Relaxed structures from a DFT study of an adlayer of Me-amd on Al/Rh-terminated RhAl(110)

They can include metastable forms and reference structures, such as a clean host or a free molecule. Learned potentials proposed many of the starting structures, and made any amorphous part.

A slab (56 Al, 32 C, 72 H, 16 N and 56 Rh atoms), relaxed in rev-vdW-DF2 with the first 56 atoms held:
232
Lattice="14.6469 0 0 -4.8823 12.0831 0 0 0 27.5" pbc="T T F"
Al 3.662 0 6
Al 10.985 0 6
Rh 1.221 0.863 6
Rh 8.544 0.863 6
Al 6.103 1.726 6
Al 13.426 1.726 6
Rh 3.662 2.589 6
Rh 10.985 2.589 6
Al 1.221 3.452 6
Al 8.544 3.452 6
Rh -1.221 4.315 6
Rh 6.103 4.315 6
Al 3.662 5.178 6
Al 10.985 5.178 6
Rh 1.221 6.042 6
Rh 8.544 6.042 6
Al -1.221 6.905 6
Al 6.103 6.905 6
Rh 3.662 7.768 6
Rh 10.985 7.768 6
Al 1.221 8.631 6
Al 8.544 8.631 6
Rh -1.221 9.494 6
Rh 6.103 9.494 6
Al -3.662 10.357 6
Al 3.662 10.357 6
Rh 1.221 11.22 6
Rh 8.544 11.22 6
Al 0 0 8.114
Al 7.323 0 8.114
Rh 4.882 0.863 8.114
Rh 12.206 0.863 8.114
Al 2.441 1.726 8.114
Al 9.765 1.726 8.114
Rh 0 2.589 8.114
Rh 7.323 2.589 8.114
Al 4.882 3.452 8.114
Al 12.206 3.452 8.114
Rh 2.441 4.315 8.114
Rh 9.765 4.315 8.114
Al 0 5.178 8.114
Al 7.323 5.178 8.114
Rh -2.441 6.042 8.114
Rh 4.882 6.042 8.114
Al 2.441 6.905 8.114
Al 9.765 6.905 8.114
Rh 0 7.768 8.114
Rh 7.323 7.768 8.114
Al -2.441 8.631 8.114
Al 4.882 8.631 8.114
Rh 2.441 9.494 8.114
Rh 9.765 9.494 8.114
Al 0 10.357 8.114
Al 7.323 10.357 8.114
Rh -2.441 11.22 8.114
Rh 4.882 11.22 8.114
Al 3.675 -0.001 10.177
Al 10.999 0 10.173
Rh 1.212 0.86 10.186
Rh 8.533 0.864 10.182
Al 6.106 1.742 10.202
Al 13.433 1.742 10.203
Rh 3.653 2.633 10.209
Rh 10.977 2.634 10.204
Rh -1.209 4.306 10.219
Rh 6.11 4.309 10.221
Al 10.979 5.154 10.25
Rh 1.236 6.007 10.196
Rh 8.559 6.005 10.196
Al -1.235 6.885 10.196
Al 6.086 6.887 10.196
Rh 3.655 7.801 10.187
Rh 10.98 7.798 10.185
Al 1.218 8.638 10.195
Al 8.54 8.637 10.19
Rh -1.238 9.485 10.198
Rh 6.086 9.487 10.198
Rh 1.233 11.205 10.21
Rh 8.558 11.207 10.211
Al 1.236 3.465 10.266
Al 8.559 3.466 10.263
Al 3.655 5.158 10.251
Al -3.668 10.361 10.259
Al 3.653 10.362 10.257
Rh 12.225 0.899 12.149
Rh -0.023 7.763 12.13
Rh 7.3 7.764 12.127
Rh 4.909 0.886 12.152
Rh 0.023 2.526 12.237
Rh 7.341 2.536 12.229
Rh 4.845 6.04 12.203
Rh 12.172 6.027 12.201
Al 9.788 6.896 12.247
Rh -2.393 11.295 12.179
Rh 4.923 11.3 12.167
Al 2.46 1.769 12.299
Al 9.783 1.773 12.287
Al 2.462 6.906 12.253
Rh 9.718 9.444 12.293
Rh 2.4 9.456 12.303
Rh 2.489 4.317 12.439
Rh 9.814 4.311 12.449
Al -0.001 5.163 12.401
Al 7.32 5.163 12.401
Al -0.039 10.311 12.378
Al 7.287 10.319 12.368
Al -2.48 8.638 12.558
Al 4.853 8.655 12.57
Al -4.76 12.018 12.582
Al 2.553 12.04 12.573
Al 4.812 3.34 12.916
Al 12.142 3.34 12.945
H 0.028 3.231 13.945
H 5.291 0.331 14.012
H 12.67 0.364 13.967
H 7.307 3.187 13.965
H -1.981 6.225 14.174
H 5.345 6.264 14.173
N -0.892 10.759 14.174
N 6.496 10.788 14.166
N -0.024 5.503 14.305
N 7.285 5.492 14.304
H 7.619 8.303 14.269
H 0.312 8.356 14.319
N 1.957 9.637 14.402
N 9.266 9.579 14.389
N -2.299 8.966 14.549
N -4.432 11.661 14.54
N 2.915 11.718 14.524
H -0.394 1.552 14.62
N 2.182 4.914 14.555
N 9.49 4.895 14.562
N 5.067 9.018 14.56
H 6.919 1.558 14.733
C -0.367 12.008 14.712
C 7.024 12.042 14.683
H 1.685 1.26 14.842
H 9.042 1.32 14.77
C -0.501 2.627 14.754
C 6.775 2.633 14.802
N 5.36 2.941 14.829
H 3.741 0.678 14.872
H 11.138 0.712 14.871
N 12.743 2.977 14.854
C -1.168 6.098 14.931
C 6.147 6.097 14.933
H 11.039 7.431 14.912
H 3.706 7.545 14.94
H 9.097 7.547 14.873
H 1.798 7.609 14.895
C 8.508 8.473 14.919
H 4.187 4.683 15.012
H 11.499 4.711 15.029
C 1.208 8.534 14.953
C -1.547 9.94 15.029
C 5.825 9.994 15.028
C 1.044 5.329 15.084
C 8.343 5.288 15.09
C 9.65 10.594 15.138
C 2.353 10.658 15.14
C 8.653 0.473 15.349
H -0.925 7.097 15.306
H 6.407 7.079 15.342
C 1.264 0.416 15.403
C 10.576 4.982 15.517
C 3.288 5.051 15.479
C -3.056 8.172 15.494
C 4.299 8.255 15.518
H 0.129 2.927 15.605
H 7.611 11.944 15.607
H 7.358 3.018 15.654
H -1.584 5.485 15.744
H 5.711 5.472 15.725
H 0.191 11.9 15.653
H 4.639 12.003 15.722
H 3.438 6.095 15.772
H -2.768 11.946 15.821
H 10.676 5.992 15.936
C 4.776 2.608 16.031
H 8.152 8.605 15.952
H 0.877 8.67 15.993
N 3.501 2.369 16.111
C 12.233 2.673 16.102
H 10.867 8.771 16.054
H 3.61 8.877 16.096
H 8.138 0.901 16.225
H -2.442 7.641 16.237
H 4.907 7.694 16.246
H 0.7 0.837 16.25
N 11.011 2.254 16.26
H 10.425 4.303 16.358
H 3.13 4.491 16.404
C -1.396 10.055 16.532
C 5.961 10.146 16.529
C 8.242 5.515 16.59
C 0.97 5.624 16.575
C 9.499 10.62 16.651
C 2.209 10.704 16.652
H -0.795 10.909 16.849
H 6.55 11.017 16.826
H 7.215 5.688 16.921
H -0.039 5.875 16.908
H 8.848 6.377 16.912
H 1.635 6.456 16.853
H -0.927 9.133 16.915
H 6.437 9.24 16.939
H -2.37 10.122 17.03
H 4.983 10.216 17.018
H 8.931 11.507 16.971
H 1.609 11.575 16.959
H -0.67 3.549 17.126
H 8.635 4.641 17.129
H 1.315 4.752 17.149
H 9.005 9.732 17.056
H 1.749 9.807 17.077
H -4.169 10.707 17.139
H 3.186 10.836 17.133
H 6.387 1.723 17.222
H 1.785 2.26 17.289
C 5.677 2.564 17.264
C 13.112 2.912 17.328
C 2.877 2.202 17.406
H 6.279 3.48 17.361
H 9.513 1.613 17.568
C 10.523 2.047 17.607
H 13.483 1.969 17.767
H 3.092 1.217 17.873
H 12.51 3.403 18.107
H 11.152 1.361 18.212
H 5.09 2.446 18.18
H 3.153 2.974 18.154
H 10.438 2.987 18.196

A slab (56 Al, 36 C, 81 H, 18 N and 56 Rh atoms), relaxed in rev-vdW-DF2 with the first 56 atoms held:
247
Lattice="14.6469 0 0 -4.8823 12.0831 0 0 0 27.5" pbc="T T F"
Al 3.662 0 6
Al 10.985 0 6
Rh 1.221 0.863 6
Rh 8.544 0.863 6
Al 6.103 1.726 6
Al 13.426 1.726 6
Rh 3.662 2.589 6
Rh 10.985 2.589 6
Al 1.221 3.452 6
Al 8.544 3.452 6
Rh -1.221 4.315 6
Rh 6.103 4.315 6
Al 3.662 5.178 6
Al 10.985 5.178 6
Rh 1.221 6.042 6
Rh 8.544 6.042 6
Al -1.221 6.905 6
Al 6.103 6.905 6
Rh 3.662 7.768 6
Rh 10.985 7.768 6
Al 1.221 8.631 6
Al 8.544 8.631 6
Rh -1.221 9.494 6
Rh 6.103 9.494 6
Al -3.662 10.357 6
Al 3.662 10.357 6
Rh 1.221 11.22 6
Rh 8.544 11.22 6
Al 0 0 8.114
Al 7.323 0 8.114
Rh 4.882 0.863 8.114
Rh 12.206 0.863 8.114
Al 2.441 1.726 8.114
Al 9.765 1.726 8.114
Rh 0 2.589 8.114
Rh 7.323 2.589 8.114
Al 4.882 3.452 8.114
Al 12.206 3.452 8.114
Rh 2.441 4.315 8.114
Rh 9.765 4.315 8.114
Al 0 5.178 8.114
Al 7.323 5.178 8.114
Rh -2.441 6.042 8.114
Rh 4.882 6.042 8.114
Al 2.441 6.905 8.114
Al 9.765 6.905 8.114
Rh 0 7.768 8.114
Rh 7.323 7.768 8.114
Al -2.441 8.631 8.114
Al 4.882 8.631 8.114
Rh 2.441 9.494 8.114
Rh 9.765 9.494 8.114
Al 0 10.357 8.114
Al 7.323 10.357 8.114
Rh -2.441 11.22 8.114
Rh 4.882 11.22 8.114
Al 10.992 0.027 10.227
Rh 1.187 0.88 10.152
Rh 8.54 0.857 10.23
Al 6.117 1.709 10.192
Rh 3.688 2.617 10.176
Rh 10.97 2.608 10.209
Al 1.214 3.455 10.179
Al 8.568 3.453 10.22
Rh -1.219 4.279 10.171
Rh 6.084 4.35 10.194
Rh 1.227 6.086 10.168
Rh 8.545 6.077 10.218
Al -1.237 6.887 10.179
Rh 3.672 7.743 10.203
Rh 10.958 7.745 10.176
Rh -1.208 9.487 10.179
Rh 6.132 9.481 10.195
Al -3.685 10.368 10.202
Al 3.652 10.353 10.216
Rh 1.243 11.173 10.221
Rh 8.54 11.226 10.221
Al -1.215 12.061 10.175
Al 13.42 1.733 10.255
Al 10.958 5.143 10.258
Al 3.689 5.215 10.254
Al 6.112 6.913 10.299
Al 1.233 8.626 10.279
Al 8.541 8.637 10.273
Rh 4.883 0.825 12.142
Rh 7.301 2.606 12.142
Rh -2.501 11.274 12.15
Rh 12.211 0.966 12.233
Al 2.458 1.701 12.162
Rh 2.41 4.361 12.151
Al 0.001 5.161 12.199
Rh 12.207 5.969 12.172
Rh -0.075 7.694 12.245
Al -2.465 8.61 12.203
Rh 9.829 9.489 12.236
Rh 4.867 11.207 12.155
Rh 0.077 2.602 12.309
Rh 9.767 4.206 12.324
Al 7.338 5.235 12.274
Al 4.907 8.586 12.258
Rh 2.478 9.499 12.316
Al 4.888 3.465 12.44
Rh 4.837 6.054 12.434
Rh 7.406 7.787 12.412
Al 7.363 10.415 12.388
Al -0.013 10.299 12.462
Al 7.305 0.013 12.678
Al 9.705 1.667 12.701
Al 2.381 6.918 12.711
Al 9.825 6.867 12.658
Al 12.339 3.471 12.912
Al 0.137 0.136 13.052
H 11.728 0.556 14.089
H 2.368 3.773 14.056
H 5.245 1.366 14.219
H 7.543 3.006 14.216
H 9.614 9.845 14.206
H 3.813 0.106 14.301
N 8.966 4.558 14.348
N -0.67 7.855 14.28
N -0.808 10.14 14.253
N 7.159 10.578 14.273
H 4.315 10.88 14.279
H 2.371 1.998 14.449
N 0.475 2.901 14.371
N 4.8 3.378 14.362
H -2.044 6.281 14.422
N 2.953 9.272 14.402
N 7.296 8.311 14.516
N 4.755 5.669 14.618
H -0.372 5.81 14.596
N 10.185 6.483 14.594
N 2.107 7.146 14.638
N 7.376 0.225 14.656
N 9.37 1.419 14.67
C 1.878 2.96 14.668
H 11.224 2.289 14.947
N 12.974 3.589 14.868
C 7.831 3.829 14.897
H 1.314 5.253 14.87
C -1.072 6.6 14.854
H -3.2 8.097 14.857
C -0.879 8.984 14.937
H 4.979 9.381 14.936
C 4.089 10.023 14.935
H 1.054 10.83 14.899
H -2.452 11.306 14.903
C -1.362 11.32 14.898
C 6.939 11.86 14.888
C 5.006 2.109 15.008
H 6.959 4.493 14.994
N -4.599 11.809 14.968
C 4.739 4.456 15.149
H 7.341 6.313 15.057
H 5.096 7.653 15.141
C 7.152 9.509 15.066
C 10.012 10.361 15.125
C 9.492 5.478 15.151
C 2.496 8.293 15.195
C 8.328 0.886 15.317
C -0.416 3.318 15.256
H -3.629 9.956 15.302
H 5.993 11.874 15.435
H 12.653 0.104 15.523
C 10.334 2.059 15.532
H 11.233 4.499 15.45
C 1.711 6.055 15.496
C 7.541 7.289 15.495
C 10.825 7.435 15.47
C 1.58 11.564 15.508
H 4.127 1.748 15.568
C 4.799 6.72 15.614
H 5.883 2.122 15.676
H 2.137 3.206 15.707
H 8.567 7.37 15.836
H 9.939 2.993 15.932
H 8.022 3.384 15.884
C 12.146 4.155 15.92
H -1.17 6.632 15.948
H 9.367 10.025 15.95
H -1.019 11.48 15.929
H 5.728 0.125 16.011
H 10.107 8.074 16.013
H 3.97 10.399 15.964
H 2.56 5.623 16.051
H 3.85 6.857 16.128
H 0.949 6.338 16.234
H 11.464 6.956 16.225
C 0.626 0.221 16.25
H 2.12 11.025 16.295
H 10.645 1.436 16.386
H 12.614 5.012 16.422
H 5.508 6.487 16.412
H 6.942 7.402 16.4
C -1.148 9.048 16.427
N 1.734 0.845 16.458
C 6.961 9.652 16.553
H 11.892 3.431 16.713
C -0.067 3.515 16.715
C 4.725 4.25 16.655
C 9.291 5.374 16.658
C 2.415 8.498 16.692
H -2.187 9.332 16.655
C 8.25 1.002 16.819
H 4.296 3.278 16.917
H 8.225 5.403 16.921
H -0.927 8.106 16.938
H 6.07 9.11 16.917
H 1.563 9.159 16.912
H -0.509 9.823 16.873
H 6.774 10.681 16.872
H 0.929 3.156 16.963
H 9.684 4.424 17.047
H -0.133 4.573 17.01
H 5.753 4.271 17.06
H 3.306 8.973 17.142
H 7.818 9.259 17.123
H 8.559 11.468 17.148
H 7.226 0.899 17.191
H 8.636 1.967 17.172
H 4.157 5.023 17.184
H 9.787 6.183 17.202
H 2.241 7.564 17.236
H 8.884 0.233 17.333
H -0.788 2.968 17.341
C 9.494 11.949 17.429
C 2.128 1.16 17.819
H 2.965 1.876 17.804
H 14.123 0.784 17.983
H 10.017 11.294 18.148
H 2.495 0.251 18.333
H 1.336 1.585 18.463
H 10.854 1.516 18.596
N 5.437 11.586 18.641
N 4.747 9.4 18.721
H 4.218 7.385 18.787
C 10.912 0.651 19.281
C 5.347 10.436 19.312
C 4.743 8.133 19.406
H 11.989 0.526 19.532
H 5.762 7.724 19.602
H 10.407 0.963 20.221
H 4.228 8.145 20.391
H 6.756 9.523 20.683
C 5.94 10.264 20.705
H 6.341 11.194 21.122
H 5.186 9.873 21.405

A slab (56 Al and 56 Rh atoms), relaxed in rev-vdW-DF2 with the first 56 atoms held:
112
Lattice="14.6469 0 0 -4.8823 12.0831 0 0 0 27.5" pbc="T T F"
Al 3.662 0 6
Al 10.985 0 6
Rh 1.221 0.863 6
Rh 8.544 0.863 6
Al 6.103 1.726 6
Al 13.426 1.726 6
Rh 3.662 2.589 6
Rh 10.985 2.589 6
Al 1.221 3.452 6
Al 8.544 3.452 6
Rh -1.221 4.315 6
Rh 6.103 4.315 6
Al 3.662 5.178 6
Al 10.985 5.178 6
Rh 1.221 6.042 6
Rh 8.544 6.042 6
Al -1.221 6.905 6
Al 6.103 6.905 6
Rh 3.662 7.768 6
Rh 10.985 7.768 6
Al 1.221 8.631 6
Al 8.544 8.631 6
Rh -1.221 9.494 6
Rh 6.103 9.494 6
Al -3.662 10.357 6
Al 3.662 10.357 6
Rh 1.221 11.22 6
Rh 8.544 11.22 6
Al 0 0 8.114
Al 7.323 0 8.114
Rh 4.882 0.863 8.114
Rh 12.206 0.863 8.114
Al 2.441 1.726 8.114
Al 9.765 1.726 8.114
Rh 0 2.589 8.114
Rh 7.323 2.589 8.114
Al 4.882 3.452 8.114
Al 12.206 3.452 8.114
Rh 2.441 4.315 8.114
Rh 9.765 4.315 8.114
Al 0 5.178 8.114
Al 7.323 5.178 8.114
Rh -2.441 6.042 8.114
Rh 4.882 6.042 8.114
Al 2.441 6.905 8.114
Al 9.765 6.905 8.114
Rh 0 7.768 8.114
Rh 7.323 7.768 8.114
Al -2.441 8.631 8.114
Al 4.882 8.631 8.114
Rh 2.441 9.494 8.114
Rh 9.765 9.494 8.114
Al 0 10.357 8.114
Al 7.323 10.357 8.114
Rh -2.441 11.22 8.114
Rh 4.882 11.22 8.114
Al 3.662 0 10.24
Al 10.985 0 10.24
Rh 1.22 0.863 10.181
Rh 8.544 0.863 10.181
Al 6.103 1.727 10.24
Al 13.426 1.726 10.24
Rh 3.662 2.59 10.181
Rh 10.985 2.589 10.181
Al 1.22 3.452 10.24
Al 8.544 3.453 10.24
Rh -1.221 4.316 10.181
Rh 6.103 4.316 10.181
Al 3.662 5.179 10.24
Al 10.985 5.179 10.24
Rh 1.221 6.042 10.181
Rh 8.544 6.042 10.181
Al -1.221 6.905 10.24
Al 6.103 6.905 10.24
Rh 3.662 7.768 10.181
Rh 10.985 7.768 10.181
Al 1.22 8.631 10.24
Al 8.544 8.631 10.24
Rh -1.221 9.494 10.181
Rh 6.103 9.494 10.181
Al -3.662 10.357 10.24
Al 3.662 10.357 10.24
Rh 1.221 11.22 10.181
Rh 8.544 11.22 10.181
Rh 4.882 0.863 12.244
Rh 12.205 0.863 12.244
Rh 0 2.59 12.244
Rh 7.323 2.59 12.244
Rh 2.441 4.316 12.244
Rh 9.764 4.316 12.244
Rh -2.441 6.042 12.244
Rh 4.882 6.042 12.244
Rh 0 7.768 12.244
Rh 7.323 7.768 12.244
Rh 2.441 9.494 12.244
Rh 9.764 9.494 12.244
Rh -2.441 11.22 12.244
Rh 4.882 11.22 12.244
Al 0 0 12.419
Al 7.323 0.001 12.418
Al 2.441 1.727 12.419
Al 9.764 1.727 12.419
Al 4.882 3.453 12.419
Al 12.205 3.453 12.419
Al 0 5.179 12.419
Al 7.323 5.179 12.419
Al 2.441 6.905 12.419
Al 9.764 6.905 12.419
Al -2.441 8.631 12.419
Al 4.882 8.631 12.419
Al 0 10.357 12.419
Al 7.323 10.357 12.419
